Relaxed structures: Ge0.9375Sn0.0625/Si0.3125Ge0.6875 on Si0.3125Ge0.6875(001)

Each layer is strained to the substrate's lattice, and an alloy is one quasirandom cell.

Bulk Ge0.9375Sn0.0625, strained in its (001) plane (30 Ge and 2 Sn atoms), relaxed in r2SCAN+rVV10:
32
Lattice="7.8941 0 0 0 7.8941 0 0 0 11.6069" pbc="T T T"
Ge 0.002 0 0.723
Ge 0.02 3.948 0.743
Ge 3.948 0.085 0.808
Ge 3.934 3.869 0.829
Ge 1.957 0.016 2.201
Ge 5.939 0.016 2.2
Ge 1.957 3.933 2.2
Ge 5.941 3.933 2.199
Ge 1.956 1.991 3.628
Ge 5.938 1.975 3.648
Ge 1.972 5.904 3.606
Ge 5.921 5.92 3.628
Ge 0.014 1.99 5.054
Ge 3.931 1.99 5.053
Ge 0.015 5.9 5.056
Ge 3.93 5.902 5.054
Ge 0.079 0.013 6.425
Ge 3.861 -0.001 6.447
Ge -0.001 3.927 6.512
Ge 3.947 3.945 6.53
Ge 1.954 0.021 7.943
Sn 5.931 0.016 7.96
Ge 1.958 3.931 7.956
Ge 5.935 3.922 7.966
Ge 1.893 5.926 9.342
Ge 1.972 1.975 9.431
Ge 6.012 5.829 9.431
Ge 5.915 2.055 9.519
Ge 0.015 1.989 10.904
Ge 3.926 1.992 10.919
Ge 0.026 5.906 10.894
Sn 3.931 5.91 10.901

A superlattice of the two layers (80 Ge, 14 Si and 2 Sn atoms), relaxed in r2SCAN:
96
Lattice="7.8941 0 0 0 7.8941 0 0 0 34.1178" pbc="T T T"
Ge 3.948 0.022 0.737
Ge 3.952 3.925 0.705
Ge 7.892 0.003 0.787
Ge 7.887 3.942 0.759
Ge 1.988 3.946 2.14
Ge 1.987 0 2.194
Ge 5.905 0.002 2.198
Ge 5.904 3.944 2.18
Ge 1.99 2.001 3.585
Ge 5.903 1.978 3.622
Ge 1.982 5.891 3.594
Ge 5.907 5.915 3.627
Ge 0.018 1.996 4.997
Ge 0.015 5.897 5.037
Ge 3.927 1.994 5.058
Ge 3.927 5.897 5.059
Ge 0.078 0.024 6.395
Ge 3.859 7.893 6.444
Ge 0 3.919 6.488
Ge 3.946 3.945 6.533
Ge 1.948 0.024 7.931
Ge 1.953 3.929 7.946
Sn 5.935 0.019 7.952
Ge 5.939 3.918 7.957
Ge 1.892 5.925 9.331
Ge 1.972 1.978 9.423
Ge 6.014 5.825 9.424
Ge 5.914 2.058 9.519
Ge 0.019 1.995 10.897
Ge 3.922 2 10.923
Ge 0.029 5.901 10.887
Sn 3.928 5.906 10.903
Ge 0.003 0.002 12.309
Ge 3.948 0.088 12.415
Ge 0.029 3.948 12.353
Ge 3.922 3.869 12.461
Ge 1.945 0.02 13.796
Ge 5.953 0.02 13.792
Ge 1.943 3.931 13.85
Ge 5.952 3.931 13.808
Ge 1.958 5.934 15.23
Ge 5.938 5.93 15.22
Ge 1.935 1.962 15.264
Ge 5.963 1.968 15.252
Ge 3.95 1.967 16.63
Ge 3.948 5.93 16.631
Ge 0 1.964 16.735
Ge 0.001 5.932 16.699
Ge 3.951 3.947 18.05
Ge 3.926 0.003 18.07
Si -0.001 3.951 18.072
Si 0.021 7.892 18.104
Si 1.958 0.006 19.452
Ge 5.939 0.002 19.465
Ge 1.95 3.942 19.456
Ge 5.947 3.947 19.465
Ge 1.97 5.952 20.843
Ge 1.988 1.943 20.876
Ge 5.906 1.971 20.903
Ge 5.926 5.925 20.887
Ge 0.005 1.943 22.318
Si 3.942 1.97 22.276
Ge 3.934 5.924 22.281
Ge 0.015 5.953 22.298
Ge 3.941 0.03 23.683
Ge 3.936 3.916 23.679
Ge 0.011 3.959 23.698
Si 0.007 7.885 23.703
Ge 1.945 0.003 25.11
Ge 1.973 3.942 25.136
Ge 5.921 3.97 25.109
Ge 5.949 7.869 25.085
Si 1.936 1.968 26.498
Ge 5.961 1.963 26.504
Si 1.991 5.925 26.49
Si 5.905 5.929 26.496
Ge 3.916 1.961 27.841
Si 3.943 5.931 27.818
Si 0.033 1.97 27.895
Ge 0.007 5.923 27.872
Si 0.033 0.024 29.248
Si 0.008 3.921 29.23
Ge 3.942 3.978 29.211
Ge 3.915 7.861 29.244
Ge 5.947 0.005 30.61
Ge 1.951 3.948 30.627
Ge 5.944 3.94 30.614
Si 1.949 7.892 30.628
Ge 1.997 1.944 32.038
Ge 1.955 5.949 32.025
Ge 5.939 5.925 32.028
Ge 5.896 1.968 32.054
Si 3.945 1.964 33.444
Ge 3.949 5.931 33.429
Ge 0 1.964 33.458
Ge 7.892 5.928 33.474
